Relaxed structures: Fm-3m MgO(100) on Cmme Pb2OClF(010)

4 cells of MgO(100) on 1 of Pb2OClF(010), with [01-1] along [100]; the film is strained by −3.1% and −3.2% in the plane and +2.1% along its normal. The learned potential PET-MAD placed the film on the substrate, for up to three pairs of terminations. DFT then relaxed up to 6 Å on each side of the interface, with the rest of the substrate held and the rest of the film rigid, and the same atoms of each slab alone.

The interface (6 Cl, 6 F, 36 Mg, 42 O and 12 Pb atoms), relaxed in r2SCAN+rVV10:
102
Lattice="5.7265 0 0 0 5.7346 0 0 0 51.2" pbc="T T F"
Cl 0.005 4.505 6.73
Pb 0 1.211 8.155
Pb 2.863 4.424 8.204
O 1.449 0.045 9.489
O 4.272 0.05 9.487
F 1.478 2.909 9.511
F 4.249 2.906 9.514
Pb 2.86 1.296 10.821
Pb 5.723 4.495 10.773
Cl 0 1.28 12.647
Cl 2.863 4.455 12.647
Pb 2.863 1.272 14.461
Pb 0 4.463 14.461
O 1.432 0 15.764
O 4.295 0 15.764
F 1.432 2.867 15.764
F 4.295 2.867 15.764
Pb 0 1.272 17.067
Pb 2.863 4.463 17.067
Cl 2.863 1.28 18.881
Cl 0 4.455 18.881
Pb 0.005 1.194 20.744
Pb 2.869 4.38 20.681
F 1.5 2.784 22.011
F 4.237 2.785 22.01
O 1.459 5.623 22.006
O 4.279 5.622 22.006
Pb 2.868 1.248 23.302
Pb 0.005 4.467 23.343
Cl 0.01 1.262 24.578
Mg 0.041 0.871 27.249
O 1.482 2.304 27.332
O 4.326 2.304 27.337
O 1.477 5.159 27.283
O 4.332 5.159 27.285
Mg 2.905 0.865 27.376
Mg 0.041 3.725 27.367
Mg 2.904 3.729 27.375
O 0.042 0.858 29.477
O 2.904 0.856 29.483
Mg 1.469 2.29 29.475
Mg 4.34 2.29 29.474
O 0.042 3.732 29.481
O 2.904 3.733 29.487
Mg 1.467 5.166 29.48
Mg 4.342 5.166 29.479
Mg 0.042 0.858 31.625
Mg 2.905 0.858 31.628
O 1.473 2.292 31.624
O 4.337 2.292 31.624
Mg 0.042 3.726 31.628
Mg 2.905 3.726 31.624
O 1.473 5.159 31.627
O 4.337 5.159 31.627
O 0.042 0.856 33.771
O 2.905 0.856 33.771
Mg 1.473 2.289 33.771
Mg 4.337 2.289 33.771
O 0.042 3.723 33.771
O 2.905 3.723 33.771
Mg 1.473 5.157 33.771
Mg 4.337 5.157 33.771
Mg 0.042 0.856 35.907
Mg 2.905 0.856 35.907
O 1.473 2.289 35.907
O 4.337 2.289 35.907
Mg 0.042 3.723 35.907
Mg 2.905 3.723 35.907
O 1.473 5.157 35.907
O 4.337 5.157 35.907
O 0.042 0.856 38.042
O 2.905 0.856 38.042
Mg 1.473 2.289 38.042
Mg 4.337 2.289 38.042
O 0.042 3.723 38.042
O 2.905 3.723 38.042
Mg 1.473 5.157 38.042
Mg 4.337 5.157 38.042
Mg 0.04 0.856 40.181
Mg 2.904 0.856 40.181
O 1.472 2.289 40.161
O 4.335 2.289 40.161
Mg 0.04 3.723 40.181
Mg 2.904 3.723 40.181
O 1.472 5.157 40.161
O 4.335 5.157 40.161
O 0.039 0.855 42.292
O 2.902 0.855 42.292
Mg 1.471 2.289 42.312
Mg 4.334 2.289 42.312
O 0.039 3.723 42.292
O 2.902 3.723 42.292
Mg 1.471 5.156 42.312
Mg 4.334 5.156 42.312
Mg 0.039 0.856 44.441
Mg 2.902 0.856 44.441
Mg 0.039 3.723 44.441
Mg 2.902 3.723 44.441
O 1.471 2.289 44.45
O 4.334 2.289 44.45
O 1.471 5.157 44.45
O 4.334 5.157 44.45

The strained slab of Fm-3m MgO(100) alone (36 Mg and 36 O atoms), relaxed in r2SCAN+rVV10:
72
Lattice="5.7265 0 0 0 5.7346 0 0 0 30.24" pbc="T T F"
O 1.478 2.246 6.532
O 4.341 2.246 6.532
O 1.478 5.113 6.532
O 4.341 5.113 6.532
Mg 0.046 0.812 6.569
Mg 2.91 0.812 6.569
Mg 0.046 3.68 6.569
Mg 2.91 3.68 6.569
O 0.046 0.812 8.701
O 2.91 0.812 8.701
Mg 1.478 2.246 8.695
Mg 4.341 2.246 8.695
O 0.046 3.68 8.701
O 2.91 3.68 8.701
Mg 1.478 5.113 8.695
Mg 4.341 5.113 8.695
Mg 0.047 0.812 10.842
Mg 2.91 0.812 10.842
O 1.478 2.246 10.842
O 4.342 2.246 10.842
Mg 0.047 3.68 10.842
Mg 2.91 3.68 10.842
O 1.478 5.113 10.842
O 4.342 5.113 10.842
O 0.047 0.812 12.985
O 2.91 0.812 12.985
Mg 1.478 2.246 12.985
Mg 4.342 2.246 12.985
O 0.047 3.68 12.985
O 2.91 3.68 12.985
Mg 1.478 5.113 12.985
Mg 4.342 5.113 12.985
Mg 0.047 0.812 15.12
Mg 2.91 0.812 15.12
O 1.478 2.246 15.12
O 4.342 2.246 15.12
Mg 0.047 3.68 15.12
Mg 2.91 3.68 15.12
O 1.478 5.113 15.12
O 4.342 5.113 15.12
O 0.047 0.812 17.256
O 2.91 0.812 17.256
Mg 1.478 2.246 17.256
Mg 4.342 2.246 17.256
O 0.047 3.68 17.256
O 2.91 3.68 17.256
Mg 1.478 5.113 17.256
Mg 4.342 5.113 17.256
Mg 0.046 0.812 19.395
Mg 2.909 0.812 19.395
O 1.477 2.246 19.374
O 4.34 2.246 19.374
Mg 0.046 3.679 19.395
Mg 2.909 3.679 19.395
O 1.477 5.113 19.374
O 4.34 5.113 19.374
O 0.044 0.812 21.506
O 2.907 0.812 21.506
Mg 1.476 2.246 21.526
Mg 4.339 2.246 21.526
O 0.044 3.679 21.506
O 2.907 3.679 21.506
Mg 1.476 5.113 21.526
Mg 4.339 5.113 21.526
Mg 0.044 0.812 23.655
Mg 2.907 0.812 23.655
O 1.476 2.246 23.664
O 4.339 2.246 23.664
Mg 0.044 3.679 23.655
Mg 2.907 3.679 23.655
O 1.476 5.113 23.664
O 4.339 5.113 23.664
